Relaxed structures from a DFT study of SiCl3CH3 adsorbed on Mo(110)

They can include metastable forms and reference structures, such as a clean host or a free molecule. Learned potentials proposed many of the starting structures, and made any amorphous part.

A slab (CCl3H3Mo64Si), relaxed in rev-vdW-DF2 with the first 32 atoms held:
72
Lattice="10.9074 0 0 -3.6358 10.2836 0 0 0 25" pbc="T T F"
Mo 0 0 6
Mo 2.727 0 6
Mo 5.454 0 6
Mo 8.181 0 6
Mo -0.909 2.571 6
Mo 1.818 2.571 6
Mo 4.545 2.571 6
Mo 7.272 2.571 6
Mo -1.818 5.142 6
Mo 0.909 5.142 6
Mo 3.636 5.142 6
Mo 6.363 5.142 6
Mo -2.727 7.713 6
Mo 0 7.713 6
Mo 2.727 7.713 6
Mo 5.454 7.713 6
Mo 0.909 1.285 8.226
Mo 3.636 1.285 8.226
Mo 6.363 1.285 8.226
Mo 9.089 1.285 8.226
Mo 0 3.856 8.226
Mo 2.727 3.856 8.226
Mo 5.454 3.856 8.226
Mo 8.181 3.856 8.226
Mo -0.909 6.427 8.226
Mo 1.818 6.427 8.226
Mo 4.545 6.427 8.226
Mo 7.272 6.427 8.226
Mo -1.818 8.998 8.226
Mo 0.909 8.998 8.226
Mo 3.636 8.998 8.226
Mo 6.363 8.998 8.226
Mo 5.448 0.006 10.464
Mo 8.18 0.001 10.457
Mo -0.908 2.57 10.456
Mo 1.825 2.566 10.469
Mo 4.544 2.569 10.466
Mo 7.273 2.571 10.462
Mo -1.817 5.141 10.462
Mo 0.908 5.142 10.457
Mo 3.635 5.142 10.463
Mo 6.363 5.142 10.47
Mo -2.725 7.715 10.466
Mo -0.007 7.716 10.464
Mo 2.727 7.713 10.455
Mo 5.454 7.714 10.463
Mo -3.628 10.279 10.469
Mo -0.907 10.282 10.467
Mo 0.885 1.302 12.57
Mo 6.378 1.29 12.588
Mo 9.085 1.284 12.604
Mo 0 3.861 12.604
Mo 2.726 3.881 12.584
Mo 5.463 3.867 12.601
Mo 8.187 3.852 12.599
Mo -0.907 6.411 12.588
Mo 1.821 6.428 12.602
Mo 4.539 6.432 12.601
Mo 7.265 6.415 12.601
Mo 0.923 8.989 12.571
Mo 3.637 8.996 12.602
Mo 6.34 8.991 12.584
Mo 3.649 1.284 12.669
Mo -1.812 8.987 12.669
H 1.42 8.673 15.335
Cl 3.518 1.511 15.365
Cl -2.05 9.016 15.367
Si -0.442 9.96 16.323
C 1.072 8.911 16.355
H 0.853 7.969 16.88
H 1.874 9.448 16.883
Cl 2.546 0.127 18.213

A slab (CCl3H3Mo64Si), relaxed in rev-vdW-DF2 with the first 32 atoms held:
72
Lattice="10.9074 0 0 -3.6358 10.2836 0 0 0 25" pbc="T T F"
Mo 0 0 6
Mo 2.727 0 6
Mo 5.454 0 6
Mo 8.181 0 6
Mo -0.909 2.571 6
Mo 1.818 2.571 6
Mo 4.545 2.571 6
Mo 7.272 2.571 6
Mo -1.818 5.142 6
Mo 0.909 5.142 6
Mo 3.636 5.142 6
Mo 6.363 5.142 6
Mo -2.727 7.713 6
Mo 0 7.713 6
Mo 2.727 7.713 6
Mo 5.454 7.713 6
Mo 0.909 1.285 8.226
Mo 3.636 1.285 8.226
Mo 6.363 1.285 8.226
Mo 9.089 1.285 8.226
Mo 0 3.856 8.226
Mo 2.727 3.856 8.226
Mo 5.454 3.856 8.226
Mo 8.181 3.856 8.226
Mo -0.909 6.427 8.226
Mo 1.818 6.427 8.226
Mo 4.545 6.427 8.226
Mo 7.272 6.427 8.226
Mo -1.818 8.998 8.226
Mo 0.909 8.998 8.226
Mo 3.636 8.998 8.226
Mo 6.363 8.998 8.226
Mo -0.001 0.001 10.462
Mo 2.727 0 10.469
Mo 5.455 0 10.463
Mo 8.182 0 10.457
Mo -0.91 2.571 10.456
Mo 1.816 2.571 10.462
Mo 4.546 2.573 10.466
Mo 7.265 2.576 10.469
Mo 0.91 5.141 10.457
Mo 3.642 5.136 10.464
Mo 6.361 5.143 10.467
Mo 9.082 5.147 10.469
Mo 0 7.712 10.463
Mo 2.727 7.713 10.455
Mo 5.461 7.709 10.464
Mo 8.179 7.711 10.466
Mo 0.903 1.29 12.599
Mo 3.627 1.275 12.601
Mo 6.363 1.262 12.584
Mo 9.09 1.281 12.604
Mo 8.205 3.839 12.57
Mo 0.005 3.857 12.604
Mo 2.711 3.852 12.588
Mo -0.886 6.435 12.584
Mo 1.817 6.43 12.602
Mo 4.53 6.437 12.571
Mo -1.811 9.011 12.601
Mo 0.915 8.994 12.601
Mo 3.633 8.998 12.602
Mo 6.361 9.014 12.588
Mo 5.441 3.858 12.669
Mo 7.266 6.439 12.668
H 4.06 6.785 15.341
Cl 5.559 3.639 15.365
Cl 7.521 6.399 15.363
Si 5.906 5.471 16.323
C 4.406 6.538 16.36
H 3.596 6.012 16.887
H 4.64 7.476 16.887
Cl 6.556 5.01 18.21

A slab (CCl3H3Mo64Si), relaxed in rev-vdW-DF2 with the first 32 atoms held:
72
Lattice="10.9074 0 0 -3.6358 10.2836 0 0 0 25" pbc="T T F"
Mo 0 0 6
Mo 2.727 0 6
Mo 5.454 0 6
Mo 8.181 0 6
Mo -0.909 2.571 6
Mo 1.818 2.571 6
Mo 4.545 2.571 6
Mo 7.272 2.571 6
Mo -1.818 5.142 6
Mo 0.909 5.142 6
Mo 3.636 5.142 6
Mo 6.363 5.142 6
Mo -2.727 7.713 6
Mo 0 7.713 6
Mo 2.727 7.713 6
Mo 5.454 7.713 6
Mo 0.909 1.285 8.226
Mo 3.636 1.285 8.226
Mo 6.363 1.285 8.226
Mo 9.089 1.285 8.226
Mo 0 3.856 8.226
Mo 2.727 3.856 8.226
Mo 5.454 3.856 8.226
Mo 8.181 3.856 8.226
Mo -0.909 6.427 8.226
Mo 1.818 6.427 8.226
Mo 4.545 6.427 8.226
Mo 7.272 6.427 8.226
Mo -1.818 8.998 8.226
Mo 0.909 8.998 8.226
Mo 3.636 8.998 8.226
Mo 6.363 8.998 8.226
Mo 5.446 0.006 10.477
Mo 8.174 0.004 10.464
Mo -0.909 2.572 10.458
Mo 1.823 2.567 10.459
Mo 4.55 2.564 10.472
Mo 7.271 2.569 10.465
Mo -1.819 5.142 10.47
Mo 0.908 5.142 10.458
Mo 3.637 5.143 10.455
Mo 6.36 5.139 10.466
Mo -2.725 7.716 10.466
Mo 0.002 7.714 10.465
Mo 2.721 7.718 10.464
Mo 5.454 7.713 10.456
Mo -0.901 10.281 10.472
Mo 7.271 10.282 10.455
Mo 0.884 1.285 12.584
Mo 3.618 1.298 12.635
Mo 9.11 1.292 12.585
Mo 0.002 3.855 12.604
Mo 2.72 3.88 12.584
Mo 5.461 3.881 12.586
Mo 8.19 3.868 12.602
Mo -0.917 6.414 12.602
Mo 1.819 6.406 12.585
Mo 4.544 6.428 12.604
Mo 7.266 6.431 12.607
Mo -1.839 8.983 12.586
Mo 3.663 8.979 12.57
Mo 6.362 8.999 12.604
Mo 6.376 1.297 12.654
Mo 0.902 8.982 12.654
Cl 6.61 1.246 15.399
Cl 3.282 1.542 15.41
Cl 1.021 8.78 15.399
Si 4.859 0.422 16.144
C 4.876 0.409 17.994
H 4.98 1.435 18.372
H 2.083 10.088 18.36
H 0.301 10.264 18.371

A slab (CCl3H3Mo64Si), relaxed in rev-vdW-DF2 with the first 32 atoms held:
72
Lattice="10.9074 0 0 -3.6358 10.2836 0 0 0 25" pbc="T T F"
Mo 0 0 6
Mo 2.727 0 6
Mo 5.454 0 6
Mo 8.181 0 6
Mo -0.909 2.571 6
Mo 1.818 2.571 6
Mo 4.545 2.571 6
Mo 7.272 2.571 6
Mo -1.818 5.142 6
Mo 0.909 5.142 6
Mo 3.636 5.142 6
Mo 6.363 5.142 6
Mo -2.727 7.713 6
Mo 0 7.713 6
Mo 2.727 7.713 6
Mo 5.454 7.713 6
Mo 0.909 1.285 8.226
Mo 3.636 1.285 8.226
Mo 6.363 1.285 8.226
Mo 9.089 1.285 8.226
Mo 0 3.856 8.226
Mo 2.727 3.856 8.226
Mo 5.454 3.856 8.226
Mo 8.181 3.856 8.226
Mo -0.909 6.427 8.226
Mo 1.818 6.427 8.226
Mo 4.545 6.427 8.226
Mo 7.272 6.427 8.226
Mo -1.818 8.998 8.226
Mo 0.909 8.998 8.226
Mo 3.636 8.998 8.226
Mo 6.363 8.998 8.226
Mo 2.717 0.003 10.47
Mo 5.455 -0.001 10.459
Mo 8.18 0 10.46
Mo -0.903 2.566 10.464
Mo 1.816 2.572 10.463
Mo 4.546 2.568 10.462
Mo 7.273 2.571 10.459
Mo -1.818 5.139 10.457
Mo 0.908 5.144 10.457
Mo 3.633 5.138 10.468
Mo 6.366 5.145 10.467
Mo -2.725 7.712 10.464
Mo -0.009 7.719 10.464
Mo 2.727 7.712 10.46
Mo 5.454 7.717 10.467
Mo -3.624 10.281 10.476
Mo 3.654 1.301 12.581
Mo 6.364 1.283 12.602
Mo 9.066 1.284 12.584
Mo -0.005 3.879 12.582
Mo 2.734 3.871 12.594
Mo 5.458 3.853 12.605
Mo 8.179 3.852 12.603
Mo -0.907 6.409 12.585
Mo 1.819 6.43 12.602
Mo 4.539 6.426 12.607
Mo 7.263 6.409 12.591
Mo 0.927 8.999 12.582
Mo 3.63 8.997 12.604
Mo 6.34 8.984 12.582
Mo 0.919 1.3 12.654
Mo -1.818 8.98 12.667
H 4.068 0.915 15.362
Cl 0.625 1.551 15.37
Cl -1.913 8.681 15.376
Si 1.917 0.235 16.357
C 3.658 0.835 16.384
H 3.704 1.824 16.864
H 4.278 0.125 16.951
Cl -2.464 10.263 18.247

A slab (CCl3H3Mo64Si), relaxed in rev-vdW-DF2 with the first 32 atoms held:
72
Lattice="10.9074 0 0 -3.6358 10.2836 0 0 0 25" pbc="T T F"
Mo 0 0 6
Mo 2.727 0 6
Mo 5.454 0 6
Mo 8.181 0 6
Mo -0.909 2.571 6
Mo 1.818 2.571 6
Mo 4.545 2.571 6
Mo 7.272 2.571 6
Mo -1.818 5.142 6
Mo 0.909 5.142 6
Mo 3.636 5.142 6
Mo 6.363 5.142 6
Mo -2.727 7.713 6
Mo 0 7.713 6
Mo 2.727 7.713 6
Mo 5.454 7.713 6
Mo 0.909 1.285 8.226
Mo 3.636 1.285 8.226
Mo 6.363 1.285 8.226
Mo 9.089 1.285 8.226
Mo 0 3.856 8.226
Mo 2.727 3.856 8.226
Mo 5.454 3.856 8.226
Mo 8.181 3.856 8.226
Mo -0.909 6.427 8.226
Mo 1.818 6.427 8.226
Mo 4.545 6.427 8.226
Mo 7.272 6.427 8.226
Mo -1.818 8.998 8.226
Mo 0.909 8.998 8.226
Mo 3.636 8.998 8.226
Mo 6.363 8.998 8.226
Mo 0.003 0 10.462
Mo 2.728 -0.001 10.459
Mo 5.455 0.001 10.46
Mo 8.183 0.004 10.468
Mo -0.91 2.572 10.463
Mo 1.811 2.579 10.47
Mo 4.536 2.577 10.465
Mo 7.269 2.571 10.457
Mo -1.811 5.138 10.464
Mo 0.916 5.132 10.476
Mo 3.638 5.14 10.464
Mo 6.365 5.142 10.456
Mo -2.727 7.712 10.459
Mo 0 7.713 10.46
Mo 2.723 7.712 10.467
Mo 5.451 7.709 10.467
Mo 0.9 1.264 12.581
Mo 3.641 1.268 12.582
Mo 6.36 1.284 12.602
Mo 9.079 1.274 12.594
Mo 5.472 3.86 12.586
Mo 8.158 3.854 12.582
Mo 4.559 6.441 12.591
Mo 7.275 6.431 12.603
Mo -0.915 6.451 12.584
Mo 1.824 6.453 12.582
Mo -1.815 8.998 12.602
Mo 0.908 9.005 12.604
Mo 3.635 9.005 12.607
Mo 6.367 8.996 12.605
Mo -0.01 3.842 12.654
Mo 2.744 3.863 12.667
H 1.39 1.007 15.362
Cl -0.346 4.043 15.369
Cl 2.993 4.053 15.377
C 1.333 1.42 16.385
Si 1.323 3.261 16.357
H 0.416 1.05 16.867
H 2.209 1.068 16.95
Cl 1.316 4.051 18.247
